Relaxed structures: I41/amd Sn(110) on C2/m CoGe(100)

7 cells of Sn(110) on 5 of CoGe(100), with [1-1-5] along [02-1]; the film is strained by +0.9% and −3.0% in the plane and +1.1% along its normal. The learned potential PET-MAD placed the film on the substrate, for up to three pairs of terminations. DFT then relaxed up to 6 Å on each side of the interface, with the rest of the substrate held and the rest of the film rigid, and the same atoms of each slab alone.

The interface (Co60Ge60Sn42), relaxed in r2SCAN+rVV10:
162
Lattice="-7.408 4.8611 0 -3.704 -9.7222 0 0 0 40.96" pbc="T T F"
Ge -7.411 -6.601 6.534
Ge -3.707 -6.601 6.534
Ge -7.411 -1.74 6.534
Ge -3.707 -1.74 6.534
Ge -7.411 3.121 6.534
Co -5.56 -7.771 7.245
Co -9.264 -5.382 7.185
Co -5.56 -5.382 7.185
Co -9.264 -2.909 7.245
Co -5.56 -2.909 7.245
Co -1.856 -2.909 7.245
Co -9.264 -0.521 7.185
Co -5.56 -0.521 7.185
Co -1.856 -0.521 7.185
Co -5.56 1.952 7.245
Ge -3.707 -9.037 7.892
Ge -7.411 -4.176 7.892
Ge -3.707 -4.176 7.892
Ge -7.411 0.685 7.892
Ge -3.707 0.685 7.892
Ge -5.557 -6.541 9.272
Ge -9.261 -1.68 9.272
Ge -5.557 -1.68 9.272
Ge -1.853 -1.68 9.272
Ge -5.557 3.181 9.272
Co -9.26 -4.124 9.421
Co -5.556 -4.124 9.421
Co -1.852 -4.124 9.421
Co -5.556 0.737 9.421
Co -1.852 0.737 9.421
Co -7.409 -5.602 10.593
Co -3.705 -5.602 10.593
Co -7.409 -0.741 10.593
Co -3.705 -0.741 10.593
Co -7.409 4.12 10.593
Ge -3.705 -8.037 10.738
Ge -7.409 -3.176 10.738
Ge -3.705 -3.176 10.738
Ge -7.409 1.685 10.738
Ge -3.705 1.685 10.738
Ge -9.26 -5.548 12.034
Ge -5.556 -5.548 12.034
Ge -9.26 -0.687 12.034
Ge -5.556 -0.687 12.034
Ge -1.852 -0.687 12.034
Co -3.704 -9.213 12.83
Co -7.408 -6.782 12.83
Co -3.704 -6.782 12.83
Co -7.408 -4.352 12.83
Co -3.704 -4.352 12.83
Co -7.408 -1.921 12.83
Co -3.704 -1.921 12.83
Co -7.408 0.509 12.83
Co -3.704 0.509 12.83
Co -7.408 2.94 12.83
Ge -5.556 -8.016 13.627
Ge -9.26 -3.155 13.627
Ge -5.556 -3.155 13.627
Ge -1.852 -3.155 13.627
Ge -5.556 1.706 13.627
Ge -7.408 -5.548 14.925
Ge -3.704 -5.548 14.925
Ge -7.408 -0.687 14.925
Ge -3.704 -0.687 14.925
Ge -7.408 4.174 14.925
Co -3.704 -7.989 15.069
Co -7.408 -3.128 15.069
Co -3.704 -3.128 15.069
Co -7.408 1.733 15.069
Co -3.704 1.733 15.069
Co -9.26 -4.615 16.289
Co -5.556 -4.615 16.289
Co -1.852 -4.615 16.289
Co -5.556 0.246 16.289
Co -1.852 0.246 16.289
Ge -5.556 -7.056 16.433
Ge -9.26 -2.194 16.433
Ge -5.556 -2.194 16.433
Ge -1.852 -2.194 16.433
Ge -5.556 2.667 16.433
Ge -3.711 -9.465 17.729
Ge -7.41 -4.59 17.715
Ge -3.704 -4.585 17.726
Ge -7.401 0.269 17.715
Ge -3.703 0.277 17.726
Co -5.556 -8.261 18.544
Co -9.247 -5.832 18.535
Co -5.572 -5.828 18.531
Co -9.271 -3.39 18.508
Co -5.561 -3.4 18.53
Co -1.832 -3.396 18.544
Co -9.259 -0.958 18.514
Co -5.536 -0.963 18.541
Co -1.871 -0.963 18.548
Co -5.563 1.449 18.551
Ge -7.409 -2.186 19.248
Ge -7.409 -7.071 19.307
Ge -3.713 -7.049 19.296
Ge -3.703 -2.239 19.328
Ge -7.399 2.689 19.288
Ge -9.246 -4.571 20.564
Ge -5.623 -4.558 20.615
Ge -1.763 -4.533 20.637
Co -9.251 -2.134 20.729
Ge -5.616 0.306 20.69
Ge -1.843 0.326 20.67
Co -5.553 -7.023 20.799
Co -5.612 -2.155 20.784
Co -1.819 -2.149 20.794
Co -5.55 2.64 20.796
Co -3.751 -3.62 21.813
Co -3.574 -8.486 21.905
Ge -3.601 -5.953 21.938
Ge -3.756 -1.183 21.916
Ge -7.404 -6.046 22
Co -7.552 -3.714 21.994
Ge -7.452 -1.305 21.998
Ge -7.401 3.688 21.994
Co -7.413 1.186 22.189
Co -3.632 1.214 22.167
Sn -5.255 -7.486 23.547
Sn -5.619 -3.473 23.619
Sn -2.085 -2.895 23.608
Sn -5.518 2.251 23.688
Sn -9.404 -4.205 23.847
Sn -3.21 -0.081 24.413
Sn -7.469 -0.167 24.452
Sn -9.503 -1.683 26.063
Sn -5.221 -1.261 26.107
Sn -0.732 -0.308 26.177
Sn -7.669 -4.444 26.287
Sn -3.518 -3.83 26.253
Sn -6.26 -7.173 26.379
Sn -6.624 1.866 26.571
Sn -3.768 -7.842 28.234
Sn -2.58 -1.626 28.215
Sn -5.257 -5.057 28.343
Sn -6.948 -2.303 28.293
Sn -8.509 0.365 28.29
Sn -4.261 0.991 28.28
Sn -9.471 -5.635 28.358
Sn -7.363 -5.638 30.409
Sn -3.129 -4.944 30.409
Sn -8.95 -2.861 30.409
Sn -4.717 -2.166 30.409
Sn -6.304 0.611 30.409
Sn -2.071 1.306 30.409
Sn -7.892 3.389 30.409
Sn -4.448 -6.679 32.528
Sn -10.268 -4.596 32.528
Sn -6.035 -3.902 32.528
Sn -1.802 -3.207 32.528
Sn -7.623 -1.124 32.528
Sn -3.389 -0.429 32.528
Sn -4.977 2.348 32.528
Sn -6.566 -7.022 34.574
Sn -8.153 -4.244 34.574
Sn -3.92 -3.549 34.574
Sn -9.741 -1.466 34.574
Sn -5.508 -0.772 34.574
Sn -1.275 -0.077 34.574
Sn -7.095 2.006 34.574

The strained slab of I41/amd Sn(110) alone (Sn42), relaxed in r2SCAN+rVV10:
42
Lattice="-7.408 4.8611 0 -3.704 -9.7222 0 0 0 24" pbc="T T F"
Sn -4.465 -7.582 6.741
Sn -6.053 -4.805 6.742
Sn -1.818 -4.109 6.74
Sn -7.64 -2.027 6.743
Sn -3.405 -1.329 6.738
Sn -4.992 1.447 6.74
Sn -6.581 4.223 6.74
Sn -6.745 -7.222 8.747
Sn -2.512 -6.527 8.746
Sn -8.333 -4.444 8.747
Sn -4.098 -3.748 8.744
Sn -5.685 -0.971 8.745
Sn -1.453 -0.278 8.746
Sn -7.273 1.806 8.745
Sn -3.506 -8.64 10.924
Sn -5.093 -5.861 10.924
Sn -6.681 -3.084 10.924
Sn -2.448 -2.391 10.924
Sn -8.268 -0.307 10.924
Sn -4.035 0.387 10.924
Sn -5.622 3.165 10.924
Sn -7.285 -5.846 13.019
Sn -3.052 -5.151 13.019
Sn -8.872 -3.068 13.019
Sn -4.639 -2.374 13.019
Sn -6.227 0.404 13.019
Sn -1.994 1.099 13.019
Sn -7.814 3.182 13.019
Sn -4.37 -6.887 15.138
Sn -10.191 -4.803 15.138
Sn -5.958 -4.109 15.138
Sn -1.724 -3.414 15.138
Sn -7.545 -1.331 15.138
Sn -3.312 -0.637 15.138
Sn -4.899 2.141 15.138
Sn -6.488 -7.229 17.185
Sn -8.076 -4.451 17.185
Sn -3.843 -3.757 17.185
Sn -9.663 -1.673 17.185
Sn -5.43 -0.979 17.185
Sn -1.197 -0.285 17.185
Sn -7.018 1.799 17.185

The interface (Co60Ge60Sn42), relaxed in r2SCAN+rVV10:
162
Lattice="-7.408 4.8611 0 -3.704 -9.7222 0 0 0 40.96" pbc="T T F"
Ge -5.56 -6.614 6.541
Ge -9.264 -1.753 6.541
Ge -5.56 -1.753 6.541
Ge -1.856 -1.753 6.541
Ge -5.56 3.108 6.541
Co -9.264 -4.157 6.821
Co -5.56 -4.157 6.821
Co -1.856 -4.157 6.821
Co -5.56 0.704 6.821
Co -1.856 0.704 6.821
Co -7.413 -5.623 7.762
Co -3.709 -5.623 7.762
Co -7.413 -0.762 7.762
Co -3.709 -0.762 7.762
Co -7.413 4.099 7.762
Ge -3.708 -8.047 7.918
Ge -7.412 -3.186 7.918
Ge -3.708 -3.185 7.918
Ge -7.412 1.676 7.918
Ge -3.708 1.676 7.918
Ge -9.263 -5.541 9.225
Ge -5.559 -5.541 9.225
Ge -9.263 -0.68 9.225
Ge -5.559 -0.679 9.225
Ge -1.855 -0.679 9.225
Co -3.706 -9.215 10.012
Co -7.41 -6.784 10.022
Co -3.706 -6.784 10.022
Co -7.41 -4.354 10.012
Co -3.706 -4.354 10.012
Co -7.41 -1.923 10.022
Co -3.706 -1.923 10.022
Co -7.41 0.507 10.012
Co -3.706 0.507 10.012
Co -7.41 2.938 10.022
Ge -5.558 -8.019 10.8
Ge -9.262 -3.158 10.8
Ge -5.558 -3.158 10.8
Ge -1.854 -3.158 10.8
Ge -5.558 1.703 10.8
Ge -7.408 -5.548 12.104
Ge -3.704 -5.548 12.104
Ge -7.408 -0.687 12.104
Ge -3.704 -0.687 12.104
Ge -7.408 4.174 12.104
Co -3.704 -7.989 12.248
Co -7.408 -3.128 12.248
Co -3.704 -3.128 12.248
Co -7.408 1.733 12.248
Co -3.704 1.733 12.248
Co -9.26 -4.615 13.468
Co -5.556 -4.615 13.468
Co -1.852 -4.615 13.468
Co -5.556 0.246 13.468
Co -1.852 0.246 13.468
Ge -5.556 -7.056 13.612
Ge -9.26 -2.194 13.612
Ge -5.556 -2.194 13.612
Ge -1.852 -2.194 13.612
Ge -5.556 2.667 13.612
Ge -3.704 -9.449 14.91
Ge -7.408 -4.588 14.91
Ge -3.704 -4.588 14.91
Ge -7.408 0.273 14.91
Ge -3.704 0.273 14.91
Co -5.556 -8.252 15.706
Co -9.26 -5.822 15.706
Co -5.556 -5.822 15.706
Co -9.26 -3.391 15.706
Co -5.556 -3.391 15.706
Co -1.852 -3.391 15.706
Co -9.26 -0.961 15.706
Co -5.556 -0.961 15.706
Co -1.852 -0.961 15.706
Co -5.556 1.47 15.706
Ge -7.408 -7.056 16.503
Ge -3.704 -7.056 16.503
Ge -7.408 -2.194 16.503
Ge -3.704 -2.194 16.503
Ge -7.408 2.667 16.503
Ge -9.27 -4.58 17.794
Ge -5.562 -4.583 17.791
Ge -1.855 -4.576 17.794
Ge -5.552 0.282 17.802
Ge -1.845 0.288 17.8
Co -5.556 -7.013 17.934
Co -9.266 -2.139 17.93
Co -1.844 -2.138 17.948
Co -5.555 -2.146 17.951
Co -5.559 2.702 17.95
Co -7.432 -3.624 19.115
Co -3.685 -3.619 19.116
Co -3.692 -8.491 19.151
Co -7.418 1.231 19.15
Co -3.7 1.231 19.156
Ge -7.402 -6.081 19.311
Ge -3.702 -6.09 19.305
Ge -7.431 -1.204 19.305
Ge -3.703 -1.208 19.32
Ge -7.407 3.642 19.337
Ge -5.555 -3.56 20.508
Ge -5.543 -8.462 20.6
Ge -9.253 -3.603 20.604
Ge -1.86 -3.554 20.601
Ge -5.569 1.32 20.6
Co -3.709 -4.849 21.344
Co -11.098 -4.838 21.386
Co -7.388 -4.838 21.362
Co -7.404 -2.408 21.425
Co -7.424 0.025 21.419
Co -3.738 0.032 21.396
Co -7.376 -7.286 21.47
Co -3.687 -7.289 21.511
Co -3.722 -2.42 21.46
Co -7.424 2.441 21.48
Ge -5.553 -6.045 22.048
Ge -9.248 -6.062 22.142
Ge -9.267 -1.175 22.077
Ge -5.562 -1.168 22.051
Ge -1.861 -1.113 22.136
Sn -4.093 -3.779 23.64
Sn -7.027 -3.592 23.632
Sn -3.534 -8.412 23.725
Sn -7.573 1.042 23.716
Sn -3.683 1.195 23.695
Sn -1.977 -1.68 24.718
Sn -9.21 -5.818 24.795
Sn -2.54 -4.841 25.913
Sn -8.586 -2.627 25.946
Sn -5.368 -8.187 26.042
Sn -5.733 0.76 26.005
Sn -6.66 -5.529 26.187
Sn -4.418 -1.883 26.299
Sn -7.5 3.609 26.891
Sn -3.992 -6.44 28.186
Sn -7.103 -1.044 28.186
Sn -2.912 -0.198 28.235
Sn -4.514 2.532 28.197
Sn -9.723 -4.109 28.311
Sn -5.558 -3.763 28.265
Sn -1.375 -3.402 28.293
Sn -6.088 -6.845 30.357
Sn -7.675 -4.067 30.357
Sn -3.442 -3.373 30.357
Sn -9.263 -1.29 30.357
Sn -5.03 -0.595 30.357
Sn -0.797 0.099 30.357
Sn -6.617 2.183 30.357
Sn -3.173 -7.886 32.477
Sn -8.994 -5.803 32.477
Sn -4.761 -5.108 32.477
Sn -6.348 -2.33 32.477
Sn -2.115 -1.636 32.477
Sn -7.935 0.447 32.477
Sn -3.702 1.142 32.477
Sn -5.291 -8.228 34.523
Sn -6.879 -5.45 34.523
Sn -2.646 -4.756 34.523
Sn -8.466 -2.673 34.523
Sn -4.233 -1.978 34.523
Sn -5.821 0.8 34.523
Sn -7.408 3.577 34.523
